Relaxed structures: amorphous SiO2/HfO2 with an oxide layer of 75% Ba and 25% Be

Each slab has the added oxide between SiO2 below and HfO2 above. Learned potentials melted, quenched and relaxed it. DFT then relaxed only its middle, for up to 12 steps.

A slab (Ba6Be2Hf24O104Si24), relaxed in r2SCAN:
160
Lattice="10.5 0 0 0 10.5 0 0 0 29" pbc="T T F"
O 4.651 5.591 5.128
O 7.371 4.934 5.156
O 6.246 7.569 5.343
O 1.428 1.684 5.403
O 9.384 2.866 5.398
O 2.756 3.813 5.364
Si 6.162 5.963 5.645
O 9.777 0.232 5.668
O 4.251 1.66 5.83
Si 3.29 5.213 5.947
Si 10.389 1.69 5.972
O 6.855 2.518 6.008
Si 8.045 3.649 5.984
O 2.093 6.323 5.959
O 6.211 10.37 5.969
Si 2.782 2.344 6.052
O 8.3 8.687 6.116
O 0.492 8.458 6.306
Si 6.706 8.83 6.289
Si 5.757 1.38 6.443
Si 9.676 9.382 6.551
Si 1.117 7.121 6.998
O 6.214 5.723 7.251
O 8.59 4.231 7.424
O 3.717 4.89 7.477
O 10.267 6.33 7.484
O 10.495 1.789 7.603
O 2.528 2.356 7.671
O 6.161 8.542 7.786
O 5.701 1.542 8.056
O 9.468 9.701 8.122
Si 9.78 4.975 8.25
O 0.676 4.146 8.288
Si 5.046 5.304 8.283
O 2.06 7.514 8.269
Si 1.121 2.605 8.445
O 5.578 4.018 9.123
O 4.981 6.646 9.216
Si 6.169 7.863 9.238
O 1.279 10.004 9.189
Si 5.611 2.402 9.411
O 7.629 7.183 9.438
Si 10.179 9.811 9.534
Si 1.876 8.507 9.568
O 9.152 5.184 9.737
O 1.444 2.152 9.95
O 4.221 2.079 10.136
O 6.955 1.911 10.205
O 0.206 8.275 10.282
O 5.84 8.836 10.431
O 9.174 0.105 10.465
Si 8.076 6.106 10.588
O 2.833 8.378 10.777
Si 2.804 2.336 10.912
Si 7.949 1.031 11.156
O 2.728 3.969 11.214
O 1.124 6.027 11.206
O 6.852 5.659 11.479
Si 0.122 7.205 11.618
O 9.056 6.903 11.691
Ba 4.379 6.527 11.784
Be 5.956 9.49 11.825
O 8.838 2.125 11.928
O 7.077 0.087 12.122
O 2.778 1.429 12.178
Si 1.635 4.747 12.154
O 0.268 3.916 12.374
Si 9.857 2.749 13.007
O 0.586 7.841 13.04
O 5.201 8.83 12.965
Ba 2.768 9.775 13.22
O 2.431 5.329 13.402
O 0.342 1.647 13.654
Ba 7.229 7.5 13.912
O 8.892 3.251 14.201
Si 0.141 7.388 14.603
O 9.951 5.953 14.656
O 9.505 8.545 14.905
Ba 7.064 1.388 15.004
O 7.32 5.59 15.516
O 1.352 10.165 15.468
Hf 0.685 1.499 15.559
O 1.391 7.436 15.628
O 2.768 2.052 15.733
Hf 8.955 4.512 15.8
O 9.29 0.578 15.921
Ba 3.078 5.131 15.859
O 5.332 7.132 16.005
O 7.367 9.251 16.204
Si 8.971 9.489 16.176
Be 6.234 5.98 16.473
O 7.585 3.199 16.642
O 0.186 3.269 16.574
O 3.53 9.285 16.738
Hf 3.514 0.828 17.06
Hf 1.492 8.872 17.114
Hf 5.364 8.54 17.395
O 9.894 9.037 17.423
O 5.477 0.219 17.657
O 9.183 5.167 17.796
O 1.75 0.317 17.922
O 5.953 5.339 17.856
O 1.971 5.041 18.066
Hf 7.372 3.968 18.499
Hf 0.265 4.046 18.553
O 4.083 7.329 18.636
O 3.674 1.9 18.717
O 1.39 7.868 18.831
O 6.568 8.003 18.92
O 8.984 2.881 19.114
O 6.159 2.721 19.35
Ba 9.213 7.435 19.459
Hf 5.633 0.926 19.607
Hf 2.344 6.294 19.578
O 0.806 2.423 19.651
Hf 5.627 6.36 19.66
Hf 2.191 1.018 19.801
Hf 9.372 1.149 19.879
O 7.579 0.212 20.085
O 7.354 5.298 20.145
O 0.544 5.324 20.171
O 0.414 10.405 20.242
O 3.995 5.292 20.277
O 3.949 10.434 20.284
O 2.23 1.222 21.875
O 5.724 1.221 21.869
O 9.233 1.224 21.867
O 2.23 6.471 21.871
O 5.727 6.472 21.871
O 9.231 6.475 21.869
O 2.228 3.949 22.065
O 5.725 3.95 22.06
O 9.227 3.952 22.062
O 2.23 9.197 22.063
O 5.726 9.2 22.067
O 9.23 9.204 22.063
Hf 0.477 5.069 22.355
Hf 3.976 5.069 22.356
Hf 7.476 5.069 22.355
Hf 0.481 10.32 22.356
Hf 3.978 10.318 22.36
Hf 7.478 10.317 22.354
Hf 9.227 2.482 23.45
Hf 2.227 2.485 23.457
Hf 5.726 2.483 23.45
Hf 2.228 7.733 23.454
Hf 5.728 7.733 23.455
Hf 9.229 7.736 23.451
O 0.478 1.194 23.826
O 3.979 1.195 23.829
O 7.479 1.194 23.82
O 0.478 6.446 23.823
O 3.977 6.444 23.827
O 7.479 6.444 23.823
O 0.475 3.635 23.88
O 3.978 3.636 23.883
O 7.475 3.633 23.876
O 0.478 8.887 23.881
O 3.976 8.885 23.887
O 7.478 8.885 23.88

A slab (Ba6Be2Hf24O104Si24), relaxed in r2SCAN:
160
Lattice="10.5 0 0 0 10.5 0 0 0 30" pbc="T T F"
O 0.847 8.879 5.488
O 0.932 1.259 5.704
O 0.265 6.257 5.815
O 2.784 7.264 5.83
Si 1.23 7.497 6.258
Si 0.783 10.255 6.339
O 1.045 3.868 6.409
O 5.348 8.243 6.44
O 8.918 4.305 6.477
O 4.71 5.647 6.568
Si 10.377 4.962 6.722
Si 4.135 7.156 6.687
Si 1.398 2.364 6.833
O 9.794 10.191 6.935
O 8.168 1.87 7.059
O 2.973 2.084 7.134
O 4.761 0.127 7.225
O 6.418 3.913 7.255
Si 7.937 3.423 7.432
O 7.31 9.97 7.44
O 2.071 10.156 7.357
Si 5.804 9.42 7.509
Si 8.584 0.428 7.683
Si 3.33 0.616 7.764
Si 5.347 4.935 7.884
O 1.03 7.616 7.888
O 0.608 2.029 8.214
O 3.703 7.353 8.246
O 10.328 5.417 8.284
O 4.253 4.157 8.793
O 5.888 6.121 8.906
O 8.192 3.64 9.006
O 5.713 8.797 9.012
Si 0.256 6.779 9.053
O 9.165 0.664 9.204
Si 4.938 7.411 9.303
O 3.46 0.611 9.371
Si 10.467 1.501 9.631
O 9.393 7.503 9.677
Si 4.465 3.518 10.274
O 1.218 6.61 10.352
O 1.178 0.84 10.518
Si 8.859 3.761 10.483
Si 2.722 1.335 10.606
O 5.332 2.153 10.562
O 9.853 2.515 10.704
O 2.939 2.972 10.664
O 4.408 7.397 10.782
O 9.888 4.941 10.863
Si 8.668 7.49 11.157
O 5.137 4.64 11.252
O 7.432 6.425 11.29
O 7.631 3.845 11.513
Si 0.457 5.882 11.642
O 8.257 8.984 11.658
O 5.987 10.298 11.713
O 3.515 0.737 11.893
Si 5.152 1.164 11.886
Si 6.631 5.091 11.895
O 9.871 7.026 12.226
Ba 2.764 8.385 12.199
O 1.503 5.444 12.71
Si 7.121 9.609 12.676
O 5.459 1.951 13.238
O 6.628 8.243 13.439
O 6.414 5.184 13.457
Ba 3.767 4.602 13.661
O 7.545 0.254 13.757
O 4.106 7.133 13.86
Be 6.439 1.311 14.247
Si 5.27 8.112 14.399
O 4.822 9.687 14.459
Ba 8.481 6.199 14.582
O 2.609 9.181 15.544
Be 3.809 10.1 15.507
O 6.409 1.855 15.726
O 5.742 7.486 15.806
O 10.46 8.956 15.933
O 9.392 3.62 16.066
O 0.493 6.165 16.091
Ba 8.958 0.591 16.185
O 4.009 0.812 16.532
Si 1.38 9.452 16.513
O 2.225 3.573 16.554
O 8.323 7.775 16.747
O 1.2 0.504 16.896
Si 5.622 1.003 16.897
O 6.495 10.153 16.973
Hf 0.369 4.412 17.068
Ba 3.394 6.553 17.101
Hf 10.12 7.432 17.421
Ba 7.386 3.835 17.581
Hf 6.518 8.146 17.61
Hf 2.338 1.975 17.686
O 1.516 8.49 17.866
O 9.386 5.597 18.118
O 6.172 6.097 18.113
O 4.596 8.481 18.225
O 5.619 1.899 18.269
O 0.472 2.574 18.389
O 1.313 5.648 18.672
O 9.813 8.773 19.081
O 3.098 2.523 19.402
O 6.977 8.957 19.436
O 8.554 0.915 19.524
O 3.912 5.405 19.497
O 2.858 10.236 19.66
O 8.672 3.653 19.881
Hf 1.313 9.042 19.936
Hf 5.889 5.728 20.036
Hf 9.99 2.214 20.138
Hf 4.486 9.065 20.099
Hf 4.811 2.103 20.16
Hf 9.494 5.496 20.188
O 7.823 6.381 20.286
Hf 8.545 9.624 20.314
Hf 2.228 5.753 20.385
O 2.801 7.73 20.382
O 5.765 3.761 20.7
O 0.275 0.221 20.757
O 5.457 0.311 20.766
O 0.597 4.043 20.817
O 0.409 7.108 20.776
O 5.41 7.411 20.868
O 4.261 2.104 22.394
O 9.508 2.102 22.391
O 4.255 5.596 22.396
O 9.505 5.596 22.398
O 4.259 9.095 22.398
O 9.507 9.093 22.396
O 1.533 2.098 22.591
O 6.784 2.097 22.586
O 1.531 5.597 22.599
O 6.782 5.596 22.593
O 1.533 9.095 22.594
O 6.783 9.096 22.591
Hf 0.421 0.347 22.878
Hf 5.671 0.347 22.88
Hf 0.418 3.847 22.883
Hf 5.667 3.846 22.879
Hf 0.418 7.346 22.886
Hf 5.668 7.344 22.88
Hf 3.005 2.097 23.978
Hf 8.255 2.097 23.975
Hf 3.004 5.595 23.983
Hf 8.253 5.595 23.981
Hf 3.004 9.095 23.981
Hf 8.253 9.095 23.979
O 4.298 0.349 24.35
O 9.547 0.349 24.345
O 1.858 0.347 24.404
O 7.108 0.348 24.404
O 1.855 3.845 24.41
O 4.296 3.846 24.353
O 7.106 3.845 24.404
O 9.547 3.845 24.355
O 1.855 7.348 24.414
O 4.295 7.346 24.351
O 7.105 7.347 24.407
O 9.545 7.346 24.356
